Relaxed surfaces of MoPO5 (P4/n)

Miller indices refer to the conventional cell with roughly a = 6.2 Å, c = 4.3 Å. A slab's termination, or an adsorbate's site, needn't be the most stable one. Unless it was free, the lattice is the bulk crystal's, which may come from another functional.

A (001) slab (4 Mo, 20 O and 4 P atoms, net moment 4 μB), relaxed in r2SCAN+U with the first 8 atoms held:
28
Lattice="6.2004 0 0 0 6.2004 0 0 0 24.8193" pbc="T T F"
O 1.55 1.553 5.956
Mo 1.548 1.551 7.601
O 3.459 1.179 8.058
O 5.836 1.92 8.055
O 1.919 3.462 8.058
O 1.178 5.839 8.055
P 4.648 1.551 8.937
P 1.548 4.652 8.937
O 4.994 0.343 9.827
O 4.303 2.761 9.825
O 0.339 4.306 9.826
O 2.757 4.999 9.826
Mo 4.648 4.652 10.344
O 1.547 1.552 10.408
O 4.648 4.652 12.011
Mo 1.547 1.552 12.075
O 5.858 1.214 12.596
O 3.438 1.889 12.596
O 1.21 3.442 12.597
O 1.884 5.862 12.597
P 4.648 1.552 13.486
P 1.547 4.652 13.487
O 4.29 0.359 14.368
O 5.006 2.744 14.368
O 2.739 4.293 14.368
O 0.355 5.01 14.369
Mo 4.647 4.652 14.836
O 4.647 4.652 16.481

A (001) slab with O added as an adsorbate (4 Mo, 21 O and 4 P atoms, net moment 2 μB), relaxed in r2SCAN+U with the first 8 atoms held:
29
Lattice="6.2004 0 0 0 6.2004 0 0 0 24.8193" pbc="T T F"
O 1.55 1.553 5.956
Mo 1.548 1.551 7.601
O 3.459 1.179 8.058
O 5.836 1.92 8.055
O 1.919 3.462 8.058
O 1.178 5.839 8.055
P 4.648 1.551 8.937
P 1.548 4.652 8.937
O 4.989 0.328 9.817
O 4.3 2.772 9.818
O 0.324 4.305 9.815
O 2.754 4.992 9.842
O 1.58 1.563 10.239
Mo 4.649 4.651 10.344
Mo 1.56 1.573 11.942
O 4.658 4.649 12.032
O 5.706 1.737 12.263
O 1.59 3.499 12.313
O 1.159 5.866 12.318
O 3.142 1.319 12.449
P 1.473 4.698 13.223
P 5.603 1.66 13.784
O 2.77 4.849 14.049
O 4.844 0.368 14.257
O 0.8 1.674 14.321
O 4.671 2.811 14.308
O 0.354 4.566 14.272
Mo 4.627 4.716 14.532
O 4.515 4.734 16.178

A (001) slab (4 Mo, 20 O and 4 P atoms, net moment 2 μB), relaxed in r2SCAN+U with the first 8 atoms held:
28
Lattice="6.2004 0 0 0 6.2004 0 0 0 24.8193" pbc="T T F"
O 1.55 1.553 5.956
Mo 1.548 1.551 7.601
O 3.459 1.179 8.058
O 5.836 1.92 8.055
O 1.919 3.462 8.058
O 1.178 5.839 8.055
P 4.648 1.551 8.937
P 1.548 4.652 8.937
O 4.998 0.342 9.83
O 4.303 2.763 9.828
O 0.337 4.305 9.83
O 2.754 5.002 9.833
O 1.519 1.547 10.218
Mo 4.646 4.654 10.346
Mo 1.65 1.515 11.907
O 4.625 4.647 12.017
O 3.261 1.205 12.262
O 1.796 3.43 12.415
O 1.155 5.842 12.415
O 5.983 1.819 12.669
P 1.485 4.638 13.314
P 5.422 1.717 14.087
O 0.284 4.325 14.223
O 2.669 4.963 14.215
O 4.305 2.754 14.337
O 4.822 0.364 14.413
Mo 4.575 4.661 14.75
O 4.537 4.632 16.398

A (001) slab with O2H added as an adsorbate (1 H, 4 Mo, 22 O and 4 P atoms, net moment 3 μB), relaxed in r2SCAN+U with the first 8 atoms held:
31
Lattice="6.2004 0 0 0 6.2004 0 0 0 24.8193" pbc="T T F"
O 1.55 1.553 5.956
Mo 1.548 1.551 7.601
O 3.459 1.179 8.058
O 5.836 1.92 8.055
O 1.919 3.462 8.058
O 1.178 5.839 8.055
P 4.648 1.551 8.937
P 1.548 4.652 8.937
O 4.989 0.341 9.827
O 4.305 2.767 9.819
O 0.335 4.309 9.822
O 2.756 4.996 9.828
Mo 4.648 4.652 10.346
O 1.556 1.542 10.42
O 4.649 4.645 12.018
Mo 1.564 1.559 12.092
O 5.859 1.223 12.541
O 3.473 1.896 12.521
O 1.23 3.479 12.498
O 1.909 5.868 12.575
P 4.655 1.545 13.425
P 1.552 4.65 13.426
O 4.31 0.344 14.304
O 2.737 4.291 14.329
O 0.348 4.967 14.312
O 4.975 2.72 14.351
O 1.465 1.866 14.631
Mo 4.643 4.639 14.756
O 1.747 0.94 15.535
H 1.517 1.366 16.383
O 4.644 4.661 16.413

A (001) slab with O2H added as an adsorbate (1 H, 4 Mo, 22 O and 4 P atoms, net moment 3 μB), relaxed in r2SCAN+U with the first 8 atoms held:
31
Lattice="6.2004 0 0 0 6.2004 0 0 0 24.8193" pbc="T T F"
O 1.55 1.553 5.956
Mo 1.548 1.551 7.601
O 3.459 1.179 8.058
O 5.836 1.92 8.055
O 1.919 3.462 8.058
O 1.178 5.839 8.055
P 4.648 1.551 8.937
P 1.548 4.652 8.937
O 4.999 0.339 9.823
O 4.297 2.764 9.823
O 0.336 4.299 9.823
O 2.758 5.004 9.825
O 1.553 1.553 10.321
Mo 4.649 4.653 10.339
Mo 1.536 1.548 11.994
O 4.651 4.658 12.012
O 5.814 1.901 12.391
O 1.893 3.453 12.438
O 1.184 5.835 12.406
O 3.429 1.187 12.466
P 4.644 1.562 13.317
P 1.549 4.659 13.315
O 5.013 0.381 14.22
O 4.315 2.763 14.201
O 0.375 4.328 14.239
O 2.742 5.02 14.198
O 1.226 1.646 14.507
Mo 4.654 4.672 14.632
O 2.162 1.392 15.409
H 1.743 1.634 16.256
O 4.632 4.666 16.289

A (001) slab with O2H added as an adsorbate (1 H, 4 Mo, 22 O and 4 P atoms, net moment 5 μB), relaxed in r2SCAN+U with the first 8 atoms held:
31
Lattice="6.2004 0 0 0 6.2004 0 0 0 24.8193" pbc="T T F"
O 1.55 1.553 5.956
Mo 1.548 1.551 7.601
O 3.459 1.179 8.058
O 5.836 1.92 8.055
O 1.919 3.462 8.058
O 1.178 5.839 8.055
P 4.648 1.551 8.937
P 1.548 4.652 8.937
O 5.002 0.34 9.823
O 4.297 2.763 9.823
O 0.338 4.3 9.825
O 2.76 5.005 9.822
O 1.557 1.555 10.333
Mo 4.648 4.653 10.337
Mo 1.559 1.537 12.006
O 4.64 4.655 12.009
O 3.465 1.163 12.425
O 5.846 1.906 12.425
O 1.94 3.449 12.441
O 1.184 5.822 12.39
P 4.654 1.549 13.316
P 1.528 4.641 13.295
O 5.003 0.37 14.227
O 4.268 2.744 14.186
O 0.345 4.304 14.19
O 2.698 5.053 14.223
O 1.463 1.731 14.499
Mo 4.648 4.645 14.632
H 2.231 0.147 15.093
O 1.865 0.987 15.507
O 4.625 4.639 16.278
